Relaxed surfaces of Ni3Te4Cs2C14 (P6/m)

Miller indices refer to the conventional cell with roughly a = 6.5 Å, c = 11.8 Å. A slab's termination, or an adsorbate's site, needn't be the most stable one. Unless it was free, the lattice is the bulk crystal's, which may come from another functional.

A (0001) slab (14 C, 2 Cs, 3 Ni and 4 Te atoms), relaxed in r2SCAN with the first 6 atoms held:
23
Lattice="6.5101 0 0 -3.2551 5.6379 0 0 0 24.6463" pbc="T T F"
Ni 3.255 0 10.614
Ni -1.628 2.819 10.614
Ni 1.628 2.819 10.614
Te 3.255 1.879 12.258
Te 0 3.759 12.258
Cs 0 0 13.039
Cs 0 0 8.286
Te 3.255 1.879 8.972
Te 0 3.759 8.972
C 1.396 0.269 16.465
C 2.791 0.537 16.466
C 5.579 1.075 16.465
C 0.465 1.343 16.465
C 3.255 1.879 16.468
C 4.649 2.148 16.466
C 0.93 2.686 16.466
C 2.325 2.952 16.466
C -1.394 3.489 16.466
C 0 3.759 16.468
C 2.79 4.295 16.465
C -2.324 4.563 16.465
C 0.464 5.101 16.466
C 1.859 5.369 16.465

A (10-13) slab (56 C, 8 Cs, 12 Ni and 16 Te atoms), relaxed in r2SCAN with the first 34 atoms held:
92
Lattice="6.5101 0 0 3.2551 20.5569 0 0 0 28.9477" pbc="T T F"
Ni 1.628 4.321 12.213
Ni 4.883 4.321 12.213
C 8.368 14.378 12.366
C 6.973 14.157 12.518
Cs 6.51 8.018 12.605
C 4.187 13.715 12.824
Te 3.255 6.028 13.031
C 2.79 13.493 12.977
C 6.51 13.053 13.281
C 5.117 12.831 13.434
Te 3.255 20.078 13.531
C 2.325 12.389 13.74
Ni 6.51 2.002 13.815
C 7.44 12.171 13.89
Te 6.51 4.482 14.099
C 4.648 11.729 14.196
C 3.255 11.507 14.349
Te 6.51 18.532 14.599
C 6.975 11.067 14.653
C 5.578 10.845 14.806
Cs 3.255 16.542 15.024
C 2.792 10.403 15.111
C 7.907 10.182 15.264
Ni 4.883 20.239 15.417
Ni 8.138 20.239 15.417
C 5.113 9.739 15.57
C 3.718 9.518 15.723
Cs 3.255 3.38 15.81
C 7.442 9.076 16.028
Te 6.51 1.39 16.235
C 6.045 8.854 16.181
C 3.255 8.415 16.485
C 1.862 8.193 16.639
Te 6.51 15.439 16.735
Cs 3.255 11.344 7.889
Te 3.256 6.898 7.988
C 6.898 20.241 8.332
Cs 6.511 4.982 8.442
C 5.678 20.039 8.462
Te 6.511 9.502 8.56
C 9.355 19.766 8.718
C 7.992 19.496 8.846
C 5.084 18.989 9.164
Ni 1.959 8.423 9.316
Ni 4.552 8.424 9.316
C 3.693 18.806 9.316
C 7.457 18.352 9.595
C 6.059 18.115 9.748
C 3.251 17.68 10.066
C 8.372 17.459 10.215
Te 3.256 4.135 10.338
C 5.584 17.01 10.516
Ni 3.256 6.609 10.599
C 4.186 16.797 10.67
C 7.904 16.356 10.978
C 6.51 16.132 11.13
Te 3.255 9.201 11.195
Te 6.511 2.613 11.399
C 3.722 15.697 11.439
C 8.834 15.478 11.594
Cs 3.262 0.532 11.654
C 6.046 15.035 11.903
C 4.652 14.816 12.056
C 5.578 7.751 16.943
Ni 6.646 17.903 17.021
C 4.185 7.532 17.09
Te 6.512 20.367 17.312
C 1.393 7.086 17.394
C 6.508 6.864 17.545
C 3.719 6.42 17.839
Te 3.216 13.978 17.811
C 2.324 6.194 17.987
C 6.044 5.745 18.283
C 4.646 5.523 18.429
Ni 8.235 15.872 18.476
Cs 6.503 11.792 18.566
Ni 4.832 15.709 18.582
C 1.856 5.065 18.713
C 6.977 4.84 18.855
C 4.171 4.387 19.149
C 2.773 4.145 19.287
Te 6.502 17.362 19.444
C 6.535 3.682 19.552
C 5.145 3.488 19.691
Cs 3.254 20.182 19.753
C 2.235 2.963 19.971
C 0.875 2.689 20.084
Ni 3.464 13.876 20.167
C 4.553 2.4 20.339
Te 3.259 11.541 20.299
C 3.332 2.204 20.435
Te 3.25 16.295 20.414

A (10-13) slab (56 C, 8 Cs, 12 Ni and 16 Te atoms), relaxed in r2SCAN with the first 34 atoms held:
92
Lattice="6.5101 0 0 3.2551 20.5569 0 0 0 28.9477" pbc="T T F"
Ni 1.628 4.321 12.213
Ni 4.883 4.321 12.213
C 8.368 14.378 12.366
C 6.973 14.157 12.518
Cs 6.51 8.018 12.605
C 4.187 13.715 12.824
Te 3.255 6.028 13.031
C 2.79 13.493 12.977
C 6.51 13.053 13.281
C 5.117 12.831 13.434
Te 3.255 20.078 13.531
C 2.325 12.389 13.74
Ni 6.51 2.002 13.815
C 7.44 12.171 13.89
Te 6.51 4.482 14.099
C 4.648 11.729 14.196
C 3.255 11.507 14.349
Te 6.51 18.532 14.599
C 6.975 11.067 14.653
C 5.578 10.845 14.806
Cs 3.255 16.542 15.024
C 2.792 10.403 15.111
C 7.907 10.182 15.264
Ni 4.883 20.239 15.417
Ni 8.138 20.239 15.417
C 5.113 9.739 15.57
C 3.718 9.518 15.723
Cs 3.255 3.38 15.81
C 7.442 9.076 16.028
Te 6.51 1.39 16.235
C 6.045 8.854 16.181
C 3.255 8.415 16.485
C 1.862 8.193 16.639
Te 6.51 15.439 16.735
Te 3.256 6.928 8.003
Cs 3.255 11.527 8.114
C 6.901 20.249 8.339
Cs 6.511 5.016 8.444
C 5.682 20.046 8.467
Te 6.511 9.548 8.568
C 9.356 19.757 8.72
C 7.994 19.502 8.849
C 5.088 18.993 9.169
Ni 1.962 8.466 9.324
Ni 4.549 8.467 9.324
C 3.697 18.808 9.318
C 7.46 18.356 9.6
C 6.06 18.121 9.752
C 3.253 17.681 10.067
C 8.374 17.462 10.216
Te 3.255 4.147 10.335
C 5.586 17.013 10.518
Ni 3.256 6.624 10.598
C 4.188 16.798 10.671
C 7.905 16.357 10.979
C 6.511 16.133 11.131
Te 3.256 9.203 11.226
Te 6.51 2.613 11.396
C 3.723 15.697 11.439
C 8.835 15.479 11.594
Cs 3.261 0.526 11.654
C 6.046 15.035 11.902
C 4.652 14.817 12.055
C 5.578 7.749 16.942
Ni 6.618 17.908 17.026
C 4.184 7.531 17.088
Te 6.512 20.373 17.311
C 1.393 7.083 17.392
C 6.507 6.861 17.542
C 3.718 6.416 17.835
Te 3.228 13.976 17.836
C 2.323 6.191 17.982
C 6.043 5.74 18.278
C 4.645 5.519 18.423
Ni 8.196 15.827 18.519
Cs 6.544 11.767 18.575
Ni 4.899 15.651 18.637
C 1.856 5.059 18.707
C 6.976 4.835 18.849
C 4.171 4.38 19.141
C 2.772 4.138 19.279
C 6.533 3.675 19.545
Te 6.504 17.376 19.455
C 5.143 3.483 19.683
Cs 3.268 20.191 19.787
C 2.233 2.956 19.962
C 0.873 2.684 20.076
Ni 3.617 13.872 20.174
C 4.551 2.393 20.33
C 3.331 2.197 20.426
Te 3.307 11.562 20.406
Te 3.267 16.277 20.402
